Relaxed structures: P63/mmc LiO(10-12) on P42/mnm SnO2(100)

1 cell of LiO(10-12) on 2 of SnO2(100), with [1-210] along [001]; the film is strained by +3.4% and +2.5% in the plane and −1.4% along its normal. The learned potential PET-MAD placed the film on the substrate, for up to three pairs of terminations. DFT then relaxed up to 6 Å on each side of the interface, with the rest of the substrate held and the rest of the film rigid, and the same atoms of each slab alone.

The interface (32 Li, 64 O and 16 Sn atoms), relaxed in r2SCAN+rVV10:
112
Lattice="3.2048 0 0 0 9.5039 0 0 0 50.4" pbc="T T F"
O 3.204 1.725 7.272
O 3.204 6.477 7.272
Sn 1.601 2.321 8.306
Sn 1.601 7.073 8.306
O 0 3.425 9.165
O 0 8.177 9.165
O 1.601 0.973 9.823
O 1.601 5.725 9.823
Sn 3.203 0.005 10.708
Sn 3.203 4.757 10.708
O 1.601 3.822 11.616
O 1.601 8.574 11.616
O 0 1.451 12.167
O 0 6.203 12.167
Sn 1.602 2.376 13.08
Sn 1.602 7.128 13.08
O 0 3.3 14.004
O 0 8.052 14.004
O 1.602 0.923 14.532
O 1.602 5.676 14.532
Sn 0 0 15.456
Sn 0 4.752 15.456
O 1.602 3.828 16.38
O 1.602 8.58 16.38
O 0 1.452 16.908
O 0 6.204 16.908
Sn 1.602 2.376 17.832
Sn 1.602 7.128 17.832
O 0 3.3 18.755
O 0 8.052 18.755
O 1.602 0.923 19.284
O 1.602 5.676 19.284
Sn 0 0 20.208
Sn 0 4.752 20.208
O 1.602 3.807 21.072
O 1.602 8.57 21.132
O 0.001 1.403 21.704
O 0 6.199 21.686
Sn 1.603 2.404 22.558
Sn 1.602 7.128 22.597
O 0.001 3.383 23.346
O 0 8.119 23.504
O 1.603 1.046 24.142
O 1.602 5.801 24.13
Sn 0 0.02 24.947
Sn 3.204 4.682 24.95
O 1.601 3.676 25.64
O 1.603 8.732 26.015
O 3.203 5.838 26.757
O 0.001 1.45 27.163
Li 1.603 0.572 27.316
Li 1.599 3.328 27.414
Li 3.203 7.826 27.479
O 3.203 4.704 27.752
Li 1.601 5.8 27.821
O 0 0.388 28.277
O 1.601 7.49 28.845
Li 3.204 2.095 29.237
O 1.601 3.176 29.509
Li 3.202 4.788 29.662
Li 1.601 9.469 29.695
O 1.601 6.273 29.77
Li 3.203 7.385 30.008
O 1.601 1.966 30.441
O 3.202 9.069 31.003
Li 1.601 3.683 31.432
O 0 4.804 31.669
Li 3.204 1.564 31.789
Li 1.602 6.318 31.789
O 3.202 7.841 31.914
Li 1.599 8.96 32.153
O 3.201 3.601 32.617
O 1.599 1.132 33.124
Li 3.204 5.276 33.592
O 1.603 6.397 33.829
Li 1.601 3.157 33.948
Li 3.204 7.911 33.948
O 1.6 9.434 34.073
Li 3.201 1.049 34.312
O 1.599 5.194 34.776
O 3.202 2.725 35.283
Li 1.601 6.869 35.751
O 0 7.99 35.988
Li 1.602 0 36.107
Li 3.204 4.75 36.107
O 3.202 1.523 36.232
Li 1.599 2.642 36.471
O 3.201 6.787 36.935
O 1.599 4.318 37.443
Li 3.204 8.462 37.91
O 1.603 0.079 38.147
Li 3.204 1.593 38.266
Li 1.601 6.343 38.266
O 1.6 3.116 38.391
Li 3.201 4.235 38.63
O 1.601 8.344 39.05
O 3.204 5.985 39.642
Li 1.602 0.569 39.979
O 0.001 1.661 40.31
Li 1.595 3.192 40.428
Li 3.198 7.981 40.377
O 0.002 4.712 40.49
Li 1.602 5.819 40.801
O 0.002 0.38 41.139
O 1.609 7.608 41.939
Li 1.603 0.306 42.309
Li 3.204 2.176 42.303
O 1.6 3.328 42.379
Li 3.198 4.53 42.506
O 1.611 6.253 42.679
Li 0.008 7.152 42.883
O 1.602 2.009 43.123

The strained slab of P63/mmc LiO(10-12) alone (32 Li and 32 O atoms), relaxed in r2SCAN+rVV10:
64
Lattice="3.2048 0 0 0 9.5039 0 0 0 30.24" pbc="T T F"
O 3.201 6.011 7.011
Li 1.612 0.856 7.223
O 0.009 1.761 7.451
Li 1.592 3.474 7.617
O 3.198 4.682 7.742
Li 1.598 5.83 7.837
Li 3.203 7.719 7.833
O 0.009 0.408 8.2
O 1.599 7.636 9.003
Li 0 2.193 9.332
Li 1.596 0.037 9.749
O 1.602 3.292 9.654
Li 3.197 4.815 9.695
O 1.599 6.352 9.828
Li 3.201 7.445 10.169
O 1.602 2.021 10.506
O 3.2 9.164 11.109
Li 1.599 3.768 11.526
O 3.203 4.888 11.763
Li 3.202 1.649 11.882
Li 1.6 6.402 11.882
O 3.2 7.926 12.007
Li 1.597 9.044 12.246
O 3.199 3.686 12.71
O 1.597 1.216 13.218
Li 3.202 5.361 13.685
O 1.601 6.481 13.922
Li 1.599 3.242 14.041
Li 3.202 7.995 14.041
O 1.598 0.015 14.166
Li 3.2 1.133 14.405
O 1.597 5.279 14.869
O 3.2 2.809 15.377
Li 1.599 6.954 15.844
O 3.203 8.074 16.081
Li 1.6 0.085 16.201
Li 3.202 4.835 16.2
O 3.2 1.608 16.325
Li 1.597 2.726 16.564
O 3.199 6.872 17.028
O 1.597 4.402 17.536
Li 3.202 8.547 18.003
O 1.601 0.163 18.24
Li 3.202 1.677 18.36
Li 1.599 6.428 18.36
O 1.598 3.2 18.485
Li 3.2 4.319 18.724
O 1.599 8.428 19.143
O 3.202 6.07 19.735
Li 1.6 0.653 20.072
O 3.204 1.745 20.404
Li 1.593 3.276 20.522
Li 3.196 8.065 20.47
O 0 4.797 20.583
Li 1.6 5.903 20.894
O 0 0.464 21.232
O 1.607 7.693 22.033
Li 1.601 0.39 22.402
Li 3.202 2.261 22.396
O 1.598 3.413 22.472
Li 3.196 4.615 22.6
O 1.609 6.337 22.772
Li 0.006 7.237 22.976
O 1.6 2.094 23.217

The interface (32 Li, 64 O and 16 Sn atoms), relaxed in r2SCAN+rVV10:
112
Lattice="3.2048 0 0 0 9.5039 0 0 0 50.4" pbc="T T F"
O 3.204 1.725 6.664
O 3.204 6.477 6.664
Sn 1.601 2.321 7.698
Sn 1.601 7.073 7.698
O 0 3.425 8.557
O 0 8.177 8.557
O 1.601 0.973 9.215
O 1.601 5.725 9.215
Sn 3.203 0.005 10.1
Sn 3.203 4.757 10.1
O 1.601 3.822 11.008
O 1.601 8.574 11.008
O 0 1.451 11.559
O 0 6.203 11.559
Sn 1.602 2.376 12.472
Sn 1.602 7.128 12.472
O 0 3.3 13.395
O 0 8.052 13.395
O 1.602 0.923 13.924
O 1.602 5.676 13.924
Sn 0 0 14.848
Sn 0 4.752 14.848
O 1.602 3.828 15.771
O 1.602 8.58 15.771
O 0 1.452 16.3
O 0 6.204 16.3
Sn 1.602 2.376 17.224
Sn 1.602 7.128 17.224
O 0 3.3 18.148
O 0 8.052 18.148
O 1.602 0.923 18.676
O 1.602 5.676 18.676
Sn 0 0 19.6
Sn 0 4.752 19.6
O 1.603 3.833 20.536
O 1.603 8.582 20.503
O 0.002 6.199 21.039
O 3.203 1.461 21.055
Sn 1.603 2.374 21.976
Sn 1.603 7.13 21.952
O 3.204 8.091 22.818
O 0.005 3.298 22.933
O 1.587 0.985 23.459
O 1.621 5.752 23.452
Sn 3.189 9.462 24.321
Sn 0.037 4.713 24.378
O 1.593 8.575 25.259
O 1.647 4.257 25.508
O 3.102 1.299 26.033
Li 1.484 0.625 26.496
Li 2.599 7.856 26.826
O 3.062 0.423 27.293
O 1.056 7.46 27.946
Li 2.9 2.249 28.13
O 1.276 3.214 28.565
Li 2.724 4.796 28.679
O 1.122 6.19 28.781
Li 1.124 9.501 28.878
Li 2.71 7.311 29.11
O 1.244 1.988 29.479
O 2.736 9.083 30.061
Li 1.173 3.675 30.456
O 2.777 4.833 30.741
Li 2.774 1.597 30.797
Li 1.141 6.266 30.835
O 2.755 7.837 30.946
Li 1.151 8.954 31.246
O 2.763 3.609 31.659
O 1.161 1.14 32.167
Li 2.766 5.284 32.634
O 1.165 6.405 32.871
Li 1.163 3.165 32.991
Li 2.766 7.919 32.991
O 1.162 9.442 33.116
Li 2.763 1.057 33.355
O 1.161 5.202 33.819
O 2.764 2.733 34.326
Li 1.163 6.877 34.793
O 2.767 7.998 35.03
Li 1.164 0.008 35.15
Li 2.766 4.758 35.15
O 2.764 1.531 35.275
Li 1.161 2.65 35.514
O 2.763 6.795 35.978
O 1.161 4.326 36.485
Li 2.766 8.47 36.953
O 1.165 0.087 37.19
Li 2.766 1.601 37.309
Li 1.163 6.351 37.309
O 1.162 3.124 37.434
Li 2.763 4.243 37.673
O 1.161 8.388 38.137
O 2.764 5.918 38.645
Li 1.173 0.605 39.046
O 2.772 1.709 39.349
Li 2.762 7.975 39.399
Li 1.153 3.216 39.494
O 2.761 4.701 39.567
Li 1.154 5.843 39.842
O 2.786 0.426 40.178
O 1.15 7.54 40.812
Li 2.801 2.107 41.325
Li 1.202 0.084 41.386
O 1.133 3.358 41.566
Li 2.715 4.598 41.56
O 1.161 6.333 41.769
Li 2.755 7.513 41.897
O 1.21 2.009 42.243
O 2.638 9.25 42.946
Li 1.002 0.684 43.567
Li 1.153 7.18 43.588
O 2.755 7.994 43.785

The strained slab of P63/mmc LiO(10-12) alone (32 Li and 32 O atoms), relaxed in r2SCAN+rVV10:
64
Lattice="3.2048 0 0 0 9.5039 0 0 0 30.72" pbc="T T F"
Li 1.174 0.85 6.557
O 2.777 1.541 6.731
Li 2.772 7.897 7.356
O 2.775 0.249 7.544
O 1.168 7.435 8.248
Li 2.772 2.294 8.465
Li 1.165 0.032 9.044
O 1.169 3.337 8.983
Li 2.766 4.75 9.126
O 1.166 6.191 9.118
Li 2.768 7.287 9.514
O 1.169 2.019 9.763
O 2.77 9.063 10.382
Li 1.166 3.682 10.851
Li 2.769 1.576 11.104
O 2.769 4.874 11.119
Li 1.166 6.29 11.225
O 2.77 7.845 11.309
Li 1.167 8.983 11.559
O 2.768 3.629 12.006
O 1.166 1.16 12.514
Li 2.771 5.304 12.981
O 1.169 6.425 13.218
Li 1.168 3.185 13.338
Li 2.771 7.939 13.338
O 1.167 9.462 13.463
Li 2.768 1.077 13.702
O 1.166 5.222 14.165
O 2.768 2.753 14.673
Li 1.168 6.897 15.14
O 2.772 8.018 15.377
Li 1.169 0.028 15.497
Li 2.771 4.778 15.497
O 2.769 1.551 15.622
Li 1.166 2.67 15.861
O 2.768 6.815 16.325
O 1.166 4.346 16.832
Li 2.771 8.49 17.299
O 1.169 0.107 17.537
Li 2.771 1.621 17.656
Li 1.168 6.371 17.656
O 1.167 3.144 17.781
Li 2.768 4.263 18.02
O 1.166 8.408 18.484
O 2.768 5.939 18.991
Li 1.178 0.625 19.393
O 2.777 1.729 19.696
Li 2.767 7.995 19.746
Li 1.158 3.236 19.841
O 2.766 4.721 19.914
Li 1.159 5.862 20.189
O 2.791 0.446 20.525
O 1.155 7.56 21.159
Li 1.206 0.104 21.733
Li 2.806 2.127 21.672
O 1.137 3.378 21.913
Li 2.72 4.618 21.907
O 1.165 6.353 22.116
Li 2.76 7.533 22.244
O 1.215 2.029 22.59
O 2.643 9.27 23.293
Li 1.007 0.704 23.914
Li 1.158 7.2 23.935
O 2.76 8.014 24.132
